Relaxed structures from a DFT study of the aqueous cleavage of the Si-O bond of Si(OH)F2-OSiH3 (a cluster model of SiO2) by NH2O⁻; 3 further explicit waters

They can include metastable forms and fragments. Learned potentials proposed many of the starting structures.

The reactants' complex (2 F, 12 H, 1 N, 6 O and 2 Si atoms, charge -1, singlet), relaxed in B3LYP-D4 in a continuum of water:
23
pbc="F F F"
O -0.492 0.281 -0.496
Si -1.854 -0.105 -1.163
F -1.718 -0.387 -2.75
F -2.935 1.098 -1.13
O -2.63 -1.395 -0.562
Si -2.665 -2.575 0.59
O 1.684 0.556 -1.996
N 2.82 0.795 -1.165
O 2.381 1.211 1.581
O -0.225 2.255 1.293
O 0.831 -1.203 1.378
H -0.377 1.557 0.597
H -2.603 -1.966 1.939
H -1.518 -3.494 0.403
H -3.936 -3.317 0.429
H 3.455 0.004 -1.319
H 3.291 1.609 -1.571
H 2.554 1.076 0.61
H 1.468 -0.504 1.63
H 1.518 1.682 1.59
H -0.245 3.096 0.814
H 0.9 0.472 -1.383
H 0.297 -0.747 0.683

The products' complex (2 F, 12 H, 1 N, 6 O and 2 Si atoms, charge -1, singlet), relaxed in B3LYP-D4 in a continuum of water:
23
pbc="F F F"
O -0.162 -0.773 -3.678
Si 0.093 -0.028 -2.201
F 1.628 0.301 -1.68
F 0.088 1.483 -3.006
O 0.999 0.407 1.464
Si 1.686 1.849 1.063
O 0.131 -1.62 -1.453
N 0.463 -1.68 -0.07
O -1.15 0.476 -1.189
O -2.683 -0.78 0.751
O -1.201 0.017 3.029
H 0.825 -0.342 0.776
H 0.875 2.614 0.083
H 1.763 2.632 2.322
H 3.061 1.684 0.526
H 1.231 -2.354 0.005
H -2.21 -0.546 1.579
H -0.339 -2.118 0.396
H -1.411 1.4 -1.313
H -2.142 -0.363 0.043
H -0.195 -1.739 -3.614
H -0.363 0.183 2.53
H -0.989 -0.706 3.639

An intermediate (2 F, 12 H, 1 N, 6 O and 2 Si atoms, charge -1, singlet), relaxed in B3LYP-D4 in a continuum of water:
23
pbc="F F F"
O -0.995 1.587 0.752
Si -0.216 0.192 1.29
F -1.019 -0.643 -0.05
F 0.513 1.041 2.577
O -0.986 -0.827 2.361
Si -2.025 -2.09 2.196
O 0.041 -0.629 -2.475
N 1.32 -1.03 -1.972
O 1.28 -0.208 0.683
O 2.439 2.126 -0.479
O -0.075 2.237 -1.837
H -0.495 2.053 -0.967
H -2.325 -2.581 3.564
H -3.298 -1.681 1.553
H -1.423 -3.203 1.42
H -0.794 2.36 1.3
H 1.997 -0.415 -2.433
H 1.646 2.281 -1.036
H 1.298 -0.64 -0.214
H 2.181 1.332 0.035
H 1.492 -1.972 -2.34
H -0.526 -0.647 -1.671
H -0.03 1.357 -2.258

An intermediate (2 F, 12 H, 1 N, 6 O and 2 Si atoms, charge -1, singlet), relaxed in B3LYP-D4 in a continuum of water:
23
pbc="F F F"
O 0.861 2.892 0.171
Si -0.165 1.529 -0.203
F -1.629 2.42 0.05
F -0.221 1.993 -1.879
O -1.09 0.074 -0.572
Si -2.684 -0.23 -0.535
O 1.397 0.569 -0.601
N 1.242 -0.579 -1.375
O -0.096 1.032 1.493
O 2.175 -2.539 0.395
O 0.39 -1.475 2.137
H 0.22 -0.779 -1.427
H -2.883 -1.66 -0.901
H -3.283 -0.026 0.812
H -3.46 0.587 -1.508
H 1.717 -1.379 -0.896
H 1.549 -2.178 1.078
H 1.626 -0.441 -2.32
H 0.457 1.631 2.011
H 3.061 -2.376 0.752
H 1.08 3.39 -0.627
H 0.196 -0.522 1.872
H -0.461 -1.933 2.074

An intermediate (2 F, 12 H, 1 N, 6 O and 2 Si atoms, charge -1, singlet), relaxed in B3LYP-D4 in a continuum of water:
23
pbc="F F F"
O 2.805 1.088 1.244
Si 1.388 0.465 0.616
F 2.01 -1.139 0.711
F 0.736 2.03 0.586
O 1.201 0.33 -1.044
Si 1.699 -0.815 -2.126
O 0.133 -0.109 1.612
N -1.013 0.677 1.965
O -1.292 1.396 -1.979
O -1.228 -2.317 0.48
O -2.77 0.046 -0.024
H -0.708 1.655 2.001
H 1.366 -0.29 -3.473
H 3.164 -1.03 -2.044
H 0.997 -2.104 -1.93
H -1.216 0.399 2.929
H -0.61 -1.695 0.917
H -2.221 0.342 0.768
H -0.399 1.149 -1.665
H -1.94 -1.718 0.182
H 3.474 0.412 1.426
H -3.686 0.279 0.187
H -1.89 0.948 -1.34

A reactant or product on its own (2 F, 3 H, 1 N, 2 O and 1 Si atoms, singlet), relaxed in B3LYP-D4 in a continuum of water:
9
pbc="F F F"
N -0.941 1.461 0.334
O 0.023 0.441 0.724
Si 0.37 -0.572 -0.501
O 1.418 -1.694 -0.03
F 1.047 0.193 -1.721
F -0.968 -1.206 -1.093
H -0.471 2.339 0.577
H -1.698 1.35 1.017
H 1.221 -2.312 0.693
